Relaxed structures from a DFT study of one N atom on free-standing pristine monolayer 1H-WS2

They can include metastable forms, forms that only their symmetry keeps from distorting, and reference structures, such as a clean host or a free molecule. Many lattices were held, and may come from another functional. Learned potentials proposed many of the starting structures, and made any amorphous part.

A sheet (1 N, 54 S and 27 W atoms, net moment 1 μB), relaxed in r2SCAN+rVV10:
82
Lattice="14.2861 8.2481 0 -14.2861 8.2481 0 0 0 17" pbc="T T F"
S -1.588 0.92 6.226
S -6.351 3.666 6.208
S -3.18 3.678 6.192
S 0.004 3.677 6.193
S 3.174 3.666 6.209
S 6.347 3.665 6.207
S -11.11 6.415 6.208
S -7.938 6.415 6.208
S -4.766 6.418 6.207
S -1.589 6.417 6.207
S 1.589 6.418 6.207
S 4.761 6.415 6.208
S 7.933 6.415 6.208
S 11.09 6.401 6.185
S -12.693 9.164 6.199
S -9.523 9.164 6.207
S -6.352 9.164 6.208
S -3.177 9.164 6.205
S 0 9.164 6.204
S 3.175 9.164 6.208
S 6.346 9.164 6.207
S 9.515 9.164 6.2
S -4.768 11.909 6.204
S -1.588 11.911 6.202
S 1.591 11.909 6.204
S 4.762 11.914 6.207
S 0.019 14.65 6.185
W -1.588 15.535 7.734
W -3.194 1.862 7.757
W 0.017 1.861 7.758
W -7.938 4.583 7.768
W -4.76 4.585 7.766
W -1.589 4.578 7.761
W 1.583 4.585 7.767
W 4.761 4.582 7.768
W 7.935 4.581 7.766
W -9.524 7.332 7.769
W -6.352 7.332 7.769
W -3.177 7.333 7.766
W 0.001 7.333 7.766
W 3.175 7.331 7.769
W 6.347 7.332 7.768
W 9.527 7.33 7.763
W -11.111 10.078 7.766
W -7.938 10.082 7.769
W -4.763 10.079 7.767
W -1.588 10.079 7.764
W 1.586 10.079 7.767
W 4.762 10.082 7.769
W 7.933 10.078 7.765
W -3.179 12.828 7.76
W 0.003 12.829 7.76
W 3.174 12.829 7.767
W 1.582 15.579 7.762
S 1.587 0.918 9.325
S -6.35 3.665 9.326
S -3.173 3.671 9.33
S -0.004 3.671 9.33
S 3.173 3.665 9.326
S 6.349 3.667 9.329
S -7.939 6.414 9.33
S -4.763 6.417 9.327
S -1.588 6.413 9.323
S 1.586 6.417 9.328
S 4.762 6.414 9.329
S 7.94 6.416 9.325
S 12.696 9.128 9.281
S -9.525 9.165 9.329
S -6.351 9.165 9.328
S -3.174 9.165 9.326
S -0.002 9.164 9.327
S 3.174 9.164 9.328
S 6.348 9.164 9.329
S 9.522 9.167 9.324
S -4.763 11.913 9.325
S -1.588 11.914 9.32
S 1.585 11.913 9.326
S 4.761 11.915 9.329
S -3.172 14.66 9.321
S -0.005 14.661 9.321
S 3.169 14.665 9.325
N -1.582 0.944 10.815

A sheet (1 N, 54 S and 27 W atoms, net moment 1 μB), relaxed in r2SCAN+rVV10:
82
Lattice="14.2861 8.2481 0 -14.2861 8.2481 0 0 0 17" pbc="T T F"
S -3.185 3.671 6.682
S 6.33 3.678 6.719
S -11.123 6.423 6.737
S -7.947 6.42 6.686
S -4.766 6.428 6.666
S -1.587 6.436 6.688
S 1.579 6.382 6.744
S 4.74 6.395 6.722
S 7.93 6.413 6.703
S 11.136 6.437 6.743
S 3.154 9.148 6.702
S 6.328 9.145 6.683
S -9.535 9.169 6.736
S -6.345 9.18 6.68
S -3.169 9.191 6.683
S -0.003 9.17 6.704
S 9.504 9.152 6.687
S -4.759 11.939 6.702
S -1.581 11.942 6.722
S 1.566 11.925 6.719
S 4.75 11.902 6.681
S 7.923 11.91 6.665
S -1.583 0.926 6.774
S 3.152 3.634 6.786
S -0.007 3.655 6.774
S 0.017 14.701 6.787
S 1.544 0.942 6.961
W -4.782 4.593 8.227
W -6.344 7.337 8.233
W -3.187 7.352 8.235
W -4.758 10.094 8.246
W 4.752 10.07 8.246
W 7.912 10.08 8.235
W 6.346 12.822 8.233
W -1.625 4.622 8.263
W 1.568 4.575 8.342
W 4.751 4.581 8.303
W 7.933 4.588 8.267
W -9.504 7.32 8.279
W -0.012 7.343 8.27
W 3.165 7.329 8.281
W 6.338 7.326 8.262
W 9.508 7.335 8.269
W 12.694 7.351 8.342
W -7.91 10.082 8.264
W -1.589 10.093 8.262
W 1.58 10.081 8.267
W 11.056 10.093 8.262
W -3.178 12.838 8.281
W -0.005 12.841 8.304
W 3.187 12.808 8.264
W -0.119 1.899 8.438
W -11.038 10.058 8.376
W 1.644 15.529 8.378
S -3.226 3.695 9.808
S -7.904 6.395 9.807
S -4.769 6.422 9.791
S 4.76 6.426 9.843
S 7.924 6.418 9.827
S -1.624 6.455 9.816
S -6.32 9.158 9.808
S -3.182 9.172 9.808
S -0.01 9.174 9.828
S 3.172 9.17 9.825
S 6.338 9.166 9.808
S 9.47 9.175 9.816
S -7.922 11.913 9.837
S -4.768 11.912 9.825
S -1.599 11.909 9.843
S 1.594 11.901 9.837
S 4.781 11.891 9.808
S 7.927 11.915 9.791
S 3.179 3.671 9.898
S -0.1 3.793 9.89
S 1.572 6.443 9.854
S 11.078 6.413 9.854
S -9.399 9.139 9.868
S 12.534 9.186 9.89
S 3.259 14.568 9.869
S -0.003 14.658 9.899
S -12.197 8.879 10.223
N 0.71 1.416 10.335

A sheet (1 N, 54 S and 27 W atoms, net moment 3 μB), relaxed in r2SCAN+rVV10:
82
Lattice="14.2861 8.2481 0 -14.2861 8.2481 0 0 0 17" pbc="T T F"
S -1.588 0.916 5.563
S 1.586 0.916 5.564
S -6.352 3.666 5.564
S -3.176 3.666 5.563
S -0.001 3.665 5.564
S 3.174 3.666 5.564
S 6.349 3.666 5.564
S -11.113 6.416 5.564
S -7.938 6.415 5.564
S -4.763 6.415 5.563
S -1.588 6.415 5.564
S 1.586 6.415 5.565
S 4.761 6.415 5.563
S 7.936 6.415 5.564
S 11.111 6.415 5.564
S -9.525 9.165 5.564
S -6.35 9.165 5.563
S -3.175 9.164 5.563
S -0.001 9.164 5.564
S 3.174 9.165 5.563
S 6.348 9.165 5.563
S 9.522 9.165 5.563
S -4.763 11.914 5.564
S -1.588 11.913 5.564
S 1.587 11.913 5.564
S 4.761 11.914 5.564
S -0.001 14.664 5.564
W -3.177 1.833 7.122
W -0.001 1.833 7.124
W 3.175 1.833 7.123
W -7.938 4.582 7.125
W -4.764 4.582 7.123
W -1.589 4.582 7.124
W 1.587 4.582 7.125
W 4.761 4.582 7.124
W 7.936 4.582 7.125
W -12.7 7.332 7.125
W -9.525 7.332 7.124
W -6.351 7.332 7.123
W -3.176 7.332 7.124
W -0.001 7.332 7.125
W 3.174 7.332 7.124
W 6.348 7.332 7.124
W 9.523 7.332 7.124
W 12.698 7.332 7.124
W -7.938 10.081 7.124
W -4.763 10.081 7.124
W -1.588 10.08 7.124
W 1.586 10.081 7.124
W 4.761 10.081 7.124
W 7.935 10.081 7.124
W -3.176 12.83 7.124
W -0.001 12.83 7.123
W 3.173 12.831 7.124
S -1.589 0.917 8.683
S 1.587 0.917 8.683
S -6.351 3.666 8.684
S -3.177 3.665 8.683
S -0.002 3.666 8.685
S 3.174 3.666 8.684
S 6.348 3.666 8.684
S -11.113 6.416 8.685
S -7.937 6.416 8.684
S -4.764 6.415 8.684
S -1.589 6.415 8.685
S 1.587 6.415 8.685
S 4.761 6.415 8.684
S 7.936 6.416 8.685
S 11.11 6.415 8.685
S -9.525 9.165 8.684
S -6.351 9.165 8.684
S -3.175 9.164 8.684
S -0.001 9.165 8.685
S 3.174 9.165 8.684
S 6.348 9.165 8.684
S 9.523 9.165 8.683
S -4.763 11.913 8.684
S -1.588 11.913 8.684
S 1.586 11.914 8.684
S 4.76 11.913 8.685
S -0.001 14.662 8.683
N 0 16.494 11.437

A sheet (1 N, 54 S and 27 W atoms, net moment 3 μB), relaxed in r2SCAN+rVV10:
82
Lattice="14.2861 8.2481 0 -14.2861 8.2481 0 0 0 17" pbc="T T F"
S -1.587 0.917 5.567
S 1.586 0.917 5.567
S -6.351 3.667 5.566
S -3.176 3.666 5.566
S -0.001 3.665 5.568
S 3.174 3.665 5.568
S 6.348 3.666 5.567
S -11.113 6.416 5.566
S -7.938 6.416 5.567
S -4.763 6.415 5.566
S -1.588 6.415 5.566
S 1.586 6.414 5.567
S 4.761 6.414 5.566
S 7.935 6.415 5.566
S 11.111 6.416 5.566
S -9.526 9.165 5.567
S -6.351 9.164 5.566
S -3.176 9.164 5.565
S -0.001 9.163 5.566
S 3.174 9.164 5.566
S 6.348 9.164 5.565
S 9.523 9.166 5.566
S -4.764 11.914 5.566
S -1.588 11.914 5.565
S 1.586 11.914 5.565
S 4.762 11.915 5.566
S 0 14.665 5.566
W -3.176 1.833 7.126
W -0.001 1.833 7.128
W 3.173 1.833 7.128
W -7.938 4.583 7.127
W -4.763 4.582 7.127
W -1.589 4.582 7.127
W 1.586 4.582 7.127
W 4.761 4.582 7.127
W 7.935 4.582 7.127
W -12.7 7.332 7.127
W -9.525 7.332 7.127
W -6.35 7.332 7.127
W -3.176 7.331 7.126
W -0.001 7.331 7.127
W 3.174 7.331 7.126
W 6.348 7.332 7.126
W 9.523 7.332 7.126
W 12.698 7.332 7.126
W -7.938 10.081 7.127
W -4.763 10.081 7.126
W -1.588 10.081 7.125
W 1.586 10.081 7.125
W 4.761 10.081 7.126
W 7.935 10.082 7.126
W -3.176 12.83 7.125
W -0.001 12.831 7.126
W 3.174 12.831 7.126
S 1.587 0.916 8.688
S -6.35 3.666 8.687
S -3.176 3.666 8.687
S -0.002 3.666 8.687
S 3.173 3.666 8.688
S 6.348 3.666 8.687
S -11.112 6.415 8.687
S -7.937 6.416 8.687
S -4.763 6.415 8.687
S -1.589 6.415 8.687
S 1.587 6.415 8.687
S 4.761 6.415 8.687
S 7.935 6.416 8.686
S 11.11 6.415 8.686
S -9.525 9.165 8.687
S -6.35 9.165 8.687
S -3.176 9.164 8.686
S -0.001 9.165 8.686
S 3.174 9.165 8.686
S 6.348 9.165 8.686
S 9.523 9.165 8.686
S 12.697 9.163 8.687
S -4.762 11.913 8.686
S -1.589 11.914 8.685
S 1.586 11.914 8.685
S 4.761 11.913 8.686
S -0.001 14.664 8.687
N -0.003 1.828 11.435

A sheet (1 N, 54 S and 27 W atoms, net moment 1 μB), relaxed in r2SCAN+rVV10:
82
Lattice="14.2861 8.2481 0 -14.2861 8.2481 0 0 0 17" pbc="T T F"
S -11.107 6.418 6.348
S 11.104 6.418 6.348
S -0.001 14.656 6.284
S -1.592 0.921 6.353
S 1.59 0.92 6.354
S -6.349 3.669 6.386
S -3.176 3.667 6.384
S -0.001 3.672 6.377
S 3.173 3.667 6.385
S 6.347 3.669 6.386
S -7.936 6.418 6.382
S -4.761 6.418 6.391
S -1.589 6.418 6.391
S 1.586 6.418 6.39
S 4.759 6.417 6.391
S 7.933 6.417 6.382
S -9.524 9.169 6.377
S -6.349 9.167 6.388
S -3.172 9.168 6.389
S -0.001 9.168 6.388
S 3.17 9.168 6.389
S 6.347 9.166 6.387
S 9.521 9.169 6.377
S -4.764 11.914 6.378
S -1.578 11.915 6.368
S 1.576 11.915 6.368
S 4.762 11.914 6.378
W -0.001 1.822 7.921
W -7.941 4.586 7.942
W -4.762 4.581 7.948
W -1.587 4.579 7.945
W 1.584 4.579 7.945
W 4.759 4.581 7.948
W 7.939 4.586 7.942
W -9.537 7.333 7.93
W -6.353 7.334 7.947
W 6.351 7.334 7.948
W 9.535 7.333 7.93
W -11.12 10.072 7.934
W -7.94 10.083 7.944
W -4.76 10.087 7.946
W -1.585 10.096 7.943
W 1.583 10.096 7.943
W 4.758 10.087 7.945
W 7.937 10.083 7.943
W 11.117 10.072 7.933
W -3.165 12.842 7.924
W 3.163 12.843 7.923
W -0.001 12.879 7.907
W -1.56 15.558 7.877
W 1.558 15.558 7.878
W -3.174 7.336 7.951
W -0.001 7.335 7.95
W 3.171 7.336 7.951
N -0.001 14.705 9.055
S -0.001 3.646 9.497
S -6.353 3.667 9.504
S -3.171 3.653 9.502
S 3.168 3.652 9.502
S 6.351 3.668 9.505
S -7.953 6.42 9.5
S -4.764 6.416 9.508
S -1.587 6.413 9.509
S 1.585 6.413 9.509
S 4.762 6.416 9.508
S 7.951 6.42 9.5
S -12.722 9.118 9.474
S 12.719 9.118 9.474
S -9.535 9.16 9.496
S -6.351 9.17 9.505
S -3.17 9.177 9.507
S -0.001 9.178 9.506
S 3.168 9.177 9.507
S 6.349 9.17 9.505
S 9.533 9.16 9.496
S -4.748 11.928 9.497
S 4.746 11.928 9.496
S -1.57 11.955 9.487
S 1.569 11.955 9.487
S -3.127 14.675 9.472
S 3.125 14.675 9.472
S -0.002 14.632 10.716

A sheet (1 N, 54 S and 27 W atoms, net moment 1 μB), relaxed in r2SCAN+rVV10:
82
Lattice="14.2861 8.2481 0 -14.2861 8.2481 0 0 0 17" pbc="T T F"
S -1.689 0.975 6.915
S 1.687 0.974 6.915
S -6.353 3.668 6.94
S -3.189 3.692 6.941
S -0.001 3.727 6.898
S 3.187 3.692 6.941
S 6.351 3.667 6.94
S -11.059 6.384 6.899
S -7.924 6.412 6.941
S -4.764 6.422 6.938
S -1.593 6.429 6.941
S 1.59 6.429 6.94
S 4.762 6.422 6.937
S 7.922 6.412 6.94
S 11.057 6.384 6.898
S -9.496 9.163 6.942
S -6.344 9.162 6.938
S -3.181 9.16 6.938
S -0.001 9.161 6.94
S 3.179 9.16 6.937
S 6.342 9.162 6.937
S 9.494 9.164 6.941
S -4.773 11.903 6.941
S -1.604 11.889 6.942
S 1.601 11.889 6.942
S 4.771 11.903 6.941
S -0.001 14.547 6.916
N -0.001 0 8.497
W -3.232 1.865 8.5
W 3.23 1.865 8.5
W -0.001 1.97 8.498
W -7.933 4.58 8.502
W -4.772 4.598 8.502
W -1.582 4.6 8.501
W 1.58 4.6 8.5
W 4.77 4.598 8.501
W 7.931 4.58 8.501
W -12.582 7.264 8.499
W -9.513 7.317 8.501
W -6.343 7.334 8.502
W -3.182 7.337 8.502
W -0.001 7.337 8.502
W 3.179 7.336 8.501
W 6.341 7.334 8.501
W 9.511 7.317 8.5
W 12.58 7.263 8.499
W -7.92 10.081 8.502
W -4.764 10.073 8.502
W -1.598 10.066 8.502
W 1.595 10.065 8.501
W 4.762 10.074 8.502
W 7.918 10.081 8.501
W -3.194 12.827 8.501
W -0.001 12.765 8.5
W 3.192 12.827 8.501
S -1.688 0.974 10.082
S 1.685 0.974 10.082
S -6.353 3.667 10.063
S -3.188 3.69 10.06
S -0.001 3.725 10.101
S 3.187 3.691 10.059
S 6.351 3.668 10.063
S -11.061 6.385 10.102
S -7.925 6.412 10.062
S -4.764 6.422 10.067
S -1.592 6.428 10.062
S 1.59 6.428 10.062
S 4.761 6.422 10.065
S 7.922 6.412 10.061
S 11.059 6.385 10.101
S -9.497 9.163 10.06
S -6.344 9.162 10.067
S -3.181 9.16 10.067
S -0.001 9.161 10.063
S 3.179 9.16 10.066
S 6.342 9.162 10.066
S 9.495 9.163 10.059
S -4.773 11.904 10.062
S -1.604 11.89 10.06
S 1.601 11.89 10.06
S 4.77 11.904 10.062
S -0.001 14.549 10.082

A sheet (1 N, 54 S and 27 W atoms, net moment 1 μB), relaxed in r2SCAN+rVV10:
82
Lattice="14.2861 8.2481 0 -14.2861 8.2481 0 0 0 17" pbc="T T F"
S -0.009 13.96 6.633
S -11.151 6.444 7.135
S 11.141 6.442 7.133
S -1.617 1.055 7.17
S 1.611 1.056 7.173
S -6.352 3.681 7.196
S -3.185 3.714 7.217
S -0.003 3.726 7.225
S 3.178 3.714 7.22
S 6.342 3.681 7.197
S -7.945 6.428 7.177
S -4.773 6.423 7.215
S -1.594 6.423 7.24
S 1.586 6.423 7.241
S 4.764 6.423 7.216
S 7.935 6.427 7.176
S -3.192 9.13 7.215
S -0.004 9.117 7.23
S 3.183 9.131 7.215
S -9.529 9.197 7.187
S -6.357 9.172 7.195
S 6.347 9.172 7.194
S 9.52 9.196 7.184
S -1.641 11.779 7.16
S 1.63 11.78 7.161
S -4.773 11.909 7.173
S 4.763 11.91 7.174
N 0 15.449 7.193
W -7.952 4.596 8.74
W 7.943 4.597 8.74
W -9.549 7.343 8.718
W 9.54 7.342 8.716
W -12.744 7.429 8.656
W 12.737 7.428 8.652
W -0.006 12.673 8.675
W -3.155 12.833 8.696
W 3.145 12.834 8.697
W -3.193 1.877 8.759
W -0.004 1.889 8.759
W 3.185 1.879 8.763
W -4.782 4.598 8.776
W -1.599 4.603 8.798
W 1.591 4.604 8.8
W 4.774 4.599 8.778
W -6.371 7.342 8.758
W -3.195 7.327 8.792
W -0.004 7.323 8.808
W 3.187 7.328 8.793
W 6.362 7.343 8.758
W -1.607 10.036 8.78
W 1.598 10.036 8.781
W -7.939 10.094 8.754
W -4.77 10.084 8.756
W 4.761 10.084 8.756
W 7.931 10.094 8.752
S -0.005 14.62 10.127
S -3.117 14.69 10.23
S 3.109 14.69 10.234
S -1.595 0.92 10.288
S 1.585 0.923 10.291
S -3.199 3.681 10.345
S 3.191 3.683 10.348
S -7.98 6.428 10.298
S -4.801 6.424 10.339
S 4.794 6.426 10.341
S 7.972 6.428 10.297
S -9.527 9.159 10.305
S -6.361 9.177 10.318
S -3.207 9.164 10.344
S 3.198 9.164 10.345
S 6.353 9.178 10.317
S 9.519 9.159 10.302
S -7.913 11.924 10.319
S -4.739 11.943 10.284
S -1.609 11.905 10.295
S 1.598 11.906 10.296
S 4.729 11.944 10.285
S 7.906 11.923 10.318
S -0.005 3.684 10.355
S -1.608 6.422 10.366
S 1.598 6.423 10.367
S -0.005 9.159 10.359
